Relaxed structures: Mg3YRhNi7

In Mg3YRhNi7, one Mg atom in 9 (next to 1 Mg, 9 Ni, 3 Rh and 3 Y) was replaced by Ca or Cd. All runs used one cell of 36 atoms, in which the atoms and the lattice relaxed.

Mg3YRhNi7 (Cm), relaxed in r2SCAN:
{"group": "Cm", "cell": {"a": 8.367, "b": 4.831, "c": 8.628, "beta": 108.88}, "sites": [["Mg", "2a", 0.1143, 0.5, 0.8429], ["Mg", "2a", 0.1275, 0, 0.3825], ["Mg", "2a", 0.4965, 0, 0.4894], ["Ni", "2a", 0.0575, 0, 0.6726], ["Ni", "2a", 0.0664, 0.5, 0.1969], ["Ni", "2a", 0.3115, 0.5, 0.4345], ["Ni", "4b", 0.3075, 0.2501, 0.6726], ["Ni", "4b", 0.3153, 0.2512, 0.1969], ["Rh", "2a", 0.3104, 0, 0.9312], ["Y", "2a", 0.0007, 0, 0.0021]]}

Mg3YRhNi7 (Cm), relaxed in PBEsol:
{"group": "Cm", "cell": {"a": 8.349, "b": 4.821, "c": 8.571, "beta": 108.97}, "sites": [["Mg", "2a", 0.1156, 0.5, 0.8468], ["Mg", "2a", 0.1272, 0, 0.3816], ["Mg", "2a", 0.4967, 0, 0.4901], ["Ni", "2a", 0.0576, 0, 0.6736], ["Ni", "2a", 0.0658, 0.5, 0.195], ["Ni", "2a", 0.3114, 0.5, 0.4341], ["Ni", "4b", 0.308, 0.2504, 0.6736], ["Ni", "4b", 0.3146, 0.2513, 0.195], ["Rh", "2a", 0.3104, 0, 0.9314], ["Y", "2a", 0.0005, 0, 0.0013]]}

Mg3YRhNi7 (Cm), relaxed in HSE06:
{"group": "Cm", "cell": {"a": 8.367, "b": 4.831, "c": 8.653, "beta": 108.83}, "sites": [["Mg", "2a", 0.1138, 0.5, 0.8415], ["Mg", "2a", 0.1278, 0, 0.3835], ["Mg", "2a", 0.4961, 0, 0.4884], ["Ni", "2a", 0.058, 0, 0.6728], ["Ni", "2a", 0.0662, 0.5, 0.197], ["Ni", "2a", 0.3114, 0.5, 0.4345], ["Ni", "4b", 0.3073, 0.2494, 0.6728], ["Ni", "4b", 0.3155, 0.2508, 0.197], ["Rh", "2a", 0.3104, 0, 0.931], ["Y", "2a", 0.0011, 0, 0.003]]}

Ca substituting for Mg (next to 1 Mg, 9 Ni, 3 Rh and 3 Y) in Mg3YRhNi7 (Cm), 1 in 9, relaxed in r2SCAN:
36
Lattice="-7.2713 -4.1981 -0.001 7.2715 -4.1985 0.0005 2.4246 1.3999 8.2012" pbc="T T T"
Rh -4.888 -2.822 0.563
Rh 0.039 -2.82 0.561
Rh 4.849 -2.755 0.561
Ca -2.424 -1.4 1.189
Mg 0.001 -5.598 1.31
Mg 2.424 -1.398 1.311
Ni -2.424 -5.587 2.691
Ni 2.385 -5.606 2.706
Ni -6.069 -3.504 2.696
Ni -3.662 -3.528 2.705
Ni -1.185 -3.528 2.704
Ni 1.221 -3.504 2.692
Ni 3.624 -3.46 2.705
Ni 6.072 -3.462 2.709
Ni 0.039 -1.407 2.709
Mg 0.001 -5.595 4.2
Mg -2.425 -1.4 4.217
Mg 2.426 -1.4 4.201
Ni -2.423 -4.188 4.637
Ni 2.433 -4.202 4.638
Ni -0.008 -0.005 4.648
Mg -4.851 -2.801 5.06
Mg 0.004 -2.8 5.06
Mg 4.849 -2.795 5.06
Ni -1.219 -4.9 6.574
Ni 1.222 -4.903 6.574
Ni 3.636 -4.888 6.582
Ni -2.415 -2.803 6.582
Ni 2.419 -2.804 6.575
Ni 7.271 -2.797 6.575
Ni -1.214 -0.701 6.582
Ni 1.214 -0.701 6.575
Ni 3.637 -0.689 6.574
Y -4.806 -2.775 8.161
Y 0.003 -2.848 8.161
Y 4.807 -2.772 8.161

Ca substituting for Mg (next to 1 Mg, 9 Ni, 3 Rh and 3 Y) in Mg3YRhNi7 (Cm), 1 in 9, relaxed in PBEsol:
36
Lattice="-7.2547 -4.1885 -0.001 7.2549 -4.1887 0.0005 2.4191 1.3966 8.1382" pbc="T T T"
Rh -4.875 -2.815 0.557
Rh 0.038 -2.813 0.555
Rh 4.838 -2.75 0.555
Ca -2.419 -1.396 1.171
Mg 0.001 -5.585 1.264
Mg 2.418 -1.395 1.264
Ni -2.419 -5.573 2.662
Ni 2.383 -5.59 2.674
Ni -6.056 -3.496 2.666
Ni -3.65 -3.518 2.673
Ni -1.186 -3.519 2.673
Ni 1.219 -3.497 2.662
Ni 3.615 -3.456 2.673
Ni 6.059 -3.457 2.677
Ni 0.035 -1.402 2.676
Mg 0 -5.582 4.16
Mg -2.42 -1.397 4.178
Mg 2.421 -1.397 4.161
Ni -2.417 -4.179 4.605
Ni 2.427 -4.193 4.605
Ni -0.008 -0.004 4.613
Mg -4.841 -2.795 5.028
Mg 0.004 -2.794 5.029
Mg 4.837 -2.788 5.029
Ni -1.216 -4.886 6.541
Ni 1.22 -4.889 6.54
Ni 3.625 -4.878 6.548
Ni -2.412 -2.798 6.548
Ni 2.415 -2.799 6.541
Ni 7.254 -2.791 6.539
Ni -1.211 -0.699 6.545
Ni 1.211 -0.7 6.538
Ni 3.631 -0.688 6.541
Y -4.803 -2.773 8.108
Y 0.003 -2.832 8.108
Y 4.804 -2.77 8.109

Ca substituting for Mg (next to 1 Mg, 9 Ni, 3 Rh and 3 Y) in Mg3YRhNi7 (Cm), 1 in 9, relaxed in HSE06:
36
Lattice="-7.2717 -4.1983 -0.0028 7.2706 -4.1964 0.0014 2.4263 1.4008 8.2381" pbc="T T T"
Rh -4.89 -2.823 0.568
Rh 0.042 -2.819 0.562
Rh 4.85 -2.75 0.563
Ca -2.423 -1.399 1.207
Mg -0.001 -5.596 1.331
Mg 2.424 -1.399 1.332
Ni -2.427 -5.58 2.688
Ni 2.387 -5.614 2.728
Ni -6.075 -3.507 2.693
Ni -3.67 -3.521 2.727
Ni -1.177 -3.524 2.722
Ni 1.224 -3.508 2.69
Ni 3.63 -3.454 2.723
Ni 6.065 -3.456 2.727
Ni 0.039 -1.414 2.726
Mg 0 -5.592 4.229
Mg 2.428 -1.4 4.23
Mg -2.427 -1.401 4.252
Ni -2.42 -4.18 4.657
Ni 2.441 -4.202 4.658
Ni -0.018 -0.01 4.669
Mg -4.853 -2.802 5.072
Mg 0.005 -2.799 5.071
Mg 4.849 -2.792 5.072
Ni -1.218 -4.909 6.6
Ni 1.223 -4.906 6.6
Ni 3.643 -4.88 6.612
Ni -2.406 -2.8 6.61
Ni 2.41 -2.797 6.602
Ni 7.275 -2.794 6.603
Ni -1.214 -0.701 6.611
Ni 1.217 -0.698 6.602
Ni 3.633 -0.685 6.602
Y 0.003 -2.861 8.183
Y -4.79 -2.766 8.181
Y 4.794 -2.763 8.184

Cd substituting for Mg (next to 1 Mg, 9 Ni, 3 Rh and 3 Y) in Mg3YRhNi7 (Cm), 1 in 9, relaxed in r2SCAN:
36
Lattice="-7.2553 -4.1889 -0.0015 7.2558 -4.1897 0.0008 2.4197 1.397 8.1668" pbc="T T T"
Rh -4.867 -2.81 0.557
Rh 0.03 -2.811 0.557
Rh 4.837 -2.758 0.558
Mg 0.001 -5.586 1.27
Cd -2.419 -1.397 1.311
Mg 2.419 -1.396 1.271
Ni -2.418 -5.577 2.68
Ni 2.407 -5.59 2.676
Ni -6.052 -3.494 2.678
Ni -3.637 -3.499 2.675
Ni -1.198 -3.5 2.676
Ni 1.217 -3.496 2.68
Ni 3.626 -3.477 2.677
Ni 6.048 -3.478 2.675
Ni 0.013 -1.402 2.674
Mg 0.001 -5.586 4.162
Mg -2.418 -1.396 4.172
Mg 2.419 -1.396 4.163
Ni -2.418 -4.187 4.619
Ni 2.421 -4.19 4.62
Ni -0.001 0 4.615
Mg -4.839 -2.794 5.043
Mg 0.002 -2.792 5.043
Mg 4.839 -2.792 5.044
Ni 7.257 -2.793 6.548
Ni -1.208 -0.697 6.549
Ni 1.21 -0.697 6.548
Ni -1.212 -4.876 6.555
Ni 1.215 -4.877 6.556
Ni 3.618 -4.888 6.559
Ni -2.423 -2.802 6.559
Ni 2.427 -2.802 6.556
Ni 3.64 -0.699 6.557
Y 0.002 -2.768 8.155
Y 4.86 -2.804 8.155
Y 2.398 1.384 8.156

Cd substituting for Mg (next to 1 Mg, 9 Ni, 3 Rh and 3 Y) in Mg3YRhNi7 (Cm), 1 in 9, relaxed in PBEsol:
36
Lattice="-7.2389 -4.1794 -0.0013 7.2392 -4.1799 0.0007 2.4141 1.3938 8.108" pbc="T T T"
Rh -4.85 -2.8 0.552
Rh 0.024 -2.801 0.552
Rh 4.826 -2.758 0.553
Mg 0 -5.573 1.232
Mg 2.413 -1.393 1.232
Cd -2.413 -1.393 1.269
Ni 2.404 -5.574 2.648
Ni -3.625 -3.491 2.647
Ni -1.199 -3.491 2.648
Ni 3.616 -3.473 2.649
Ni 6.036 -3.473 2.647
Ni 0.01 -1.395 2.647
Ni -2.413 -5.564 2.651
Ni -6.039 -3.487 2.65
Ni 1.214 -3.488 2.652
Mg 0.001 -5.573 4.127
Mg -2.412 -1.392 4.131
Mg 2.413 -1.393 4.128
Ni -2.412 -4.179 4.589
Ni 2.414 -4.18 4.589
Ni 0 0 4.586
Mg -4.827 -2.787 5.014
Mg 0.002 -2.785 5.014
Mg 4.828 -2.786 5.015
Ni -1.211 -4.865 6.524
Ni 1.213 -4.866 6.525
Ni 3.609 -4.876 6.526
Ni -2.418 -2.796 6.526
Ni 2.42 -2.796 6.525
Ni 7.24 -2.789 6.52
Ni -1.204 -0.695 6.519
Ni 1.205 -0.695 6.519
Ni 3.632 -0.696 6.525
Y 0.002 -2.763 8.103
Y 4.847 -2.797 8.104
Y 2.394 1.382 8.104

Cd substituting for Mg (next to 1 Mg, 9 Ni, 3 Rh and 3 Y) in Mg3YRhNi7 (Cm), 1 in 9, relaxed in HSE06:
36
Lattice="-7.2598 -4.1915 -0.0014 7.2604 -4.1924 0.0007 2.4211 1.3978 8.1846" pbc="T T T"
Rh -4.877 -2.815 0.562
Rh 0.04 -2.816 0.562
Rh 4.841 -2.75 0.563
Mg 0.001 -5.589 1.281
Cd -2.421 -1.398 1.31
Mg 2.42 -1.397 1.281
Ni -2.42 -5.579 2.686
Ni 2.406 -5.601 2.683
Ni -6.059 -3.498 2.681
Ni -3.647 -3.5 2.682
Ni -1.191 -3.5 2.682
Ni 1.219 -3.499 2.686
Ni 3.633 -3.474 2.683
Ni 6.047 -3.475 2.681
Ni 0.014 -1.41 2.68
Mg 0.001 -5.591 4.178
Mg -2.419 -1.397 4.186
Mg 2.419 -1.397 4.179
Ni -2.42 -4.186 4.63
Ni 2.426 -4.195 4.631
Ni -0.005 -0.003 4.627
Mg -4.844 -2.797 5.048
Mg 0.003 -2.793 5.047
Mg 4.843 -2.793 5.048
Ni -1.211 -4.881 6.567
Ni 1.214 -4.88 6.569
Ni 3.622 -4.892 6.573
Ni -2.425 -2.801 6.572
Ni 2.427 -2.801 6.568
Ni 7.263 -2.792 6.565
Ni -1.212 -0.699 6.566
Ni 1.214 -0.698 6.564
Ni 3.642 -0.701 6.569
Y 0.002 -2.768 8.166
Y 4.864 -2.806 8.167
Y 2.398 1.385 8.169
